Relaxed surfaces of Ba3SeSnSi3 (R3c)

Miller indices refer to the conventional cell with roughly a = 8.8 Å, c = 22.5 Å. A slab's termination, or an adsorbate's site, needn't be the most stable one. Unless it was free, the lattice is the bulk crystal's, which may come from another functional.

A (01-12) slab (12 Ba, 4 Se, 12 Si and 4 Sn atoms), relaxed in r2SCAN+rVV10 with the first 14 atoms held:
32
Lattice="8.823 0 0 0 9.2656 0 0 0 26.6133" pbc="T T F"
Si 7.435 4.467 11.156
Si 5.8 9.1 11.156
Ba 0.645 0.59 11.534
Ba 3.767 5.223 11.534
Si 0.764 3.873 12.059
Si 3.648 8.506 12.059
Sn 4.411 1.766 12.331
Sn 0 6.399 12.331
Ba 6.956 3.414 14.283
Ba 6.279 8.047 14.283
Se 0 0.787 14.735
Se 4.411 5.42 14.735
Ba 2.512 2.8 15.216
Ba 1.899 7.433 15.216
Se 8.784 0.353 8.204
Se 4.451 4.985 8.204
Ba 2.116 2.775 8.341
Ba 2.295 7.408 8.341
Ba 6.377 2.401 9.008
Ba 6.858 7.033 9.008
Si 3.844 0.479 9.95
Si 0.567 5.112 9.95
Si 5.029 1.148 16.184
Si 8.205 5.781 16.184
Si 3.01 0.355 17.343
Si 1.402 4.988 17.343
Si 8.125 3.912 17.637
Si 5.109 8.544 17.637
Ba 8.163 0.602 17.903
Ba 5.072 5.235 17.903
Sn 4.702 1.678 18.839
Sn 8.532 6.311 18.839
